Relaxed crystal structures

Co2BeB2 (Cmmm), relaxed in r2SCAN:
{"group": "Cmmm", "cell": {"a": 2.973, "b": 10.033, "c": 2.613}, "sites": [["Co", "4j", 0, 0.3655, 0.5], ["B", "4i", 0, 0.2004, 0], ["Be", "2a", 0, 0, 0]]}

Co2Be2B (P-3m1), relaxed in PBEsol:
{"group": "P-3m1", "cell": {"a": 3.435, "c": 4.435}, "sites": [["Co", "2d", "1/3", "2/3", 0.1365], ["Be", "2d", "1/3", "2/3", 0.6245], ["B", "1a", 0, 0, 0]]}

LiCo2B2 (I4/mmm), relaxed in r2SCAN:
{"group": "I4/mmm", "cell": {"a": 3.372, "c": 8.052}, "sites": [["Li", "2a", 0, 0, 0], ["Co", "4d", 0, 0.5, 0.25], ["B", "4e", 0, 0, 0.388]]}

Co2AlB2 (I4/mmm), relaxed in r2SCAN:
{"group": "I4/mmm", "cell": {"a": 3.386, "c": 7.966}, "sites": [["Al", "2a", 0, 0, 0], ["Co", "4d", 0, 0.5, 0.25], ["B", "4e", 0, 0, 0.3897]]}

Co2Be2Si (I4/mmm), relaxed in PBEsol:
{"group": "I4/mmm", "cell": {"a": 2.673, "c": 12.671}, "sites": [["Si", "2a", 0, 0, 0], ["Co", "4e", 0, 0, 0.3944], ["Be", "4e", 0, 0, 0.205]]}

ScCo2B2 (Fddd), relaxed in r2SCAN:
{"group": "Fddd", "origin": 2, "cell": {"a": 5.254, "b": 8.343, "c": 10.039}, "sites": [["Sc", "8a", 0.125, 0.125, 0.125], ["Co", "16g", 0.125, 0.125, 0.5024], ["B", "16f", 0.125, 0.4395, 0.125]]}

ScCo2B2 (Imm2), relaxed in r2SCAN:
{"group": "Imm2", "cell": {"a": 2.946, "b": 4.651, "c": 7.454}, "sites": [["Sc", "2a", 0, 0, 0.28], ["Co", "2a", 0, 0, 0.6898], ["Co", "2b", 0, 0.5, 0.4844], ["B", "4d", 0, 0.3173, 0.011]]}
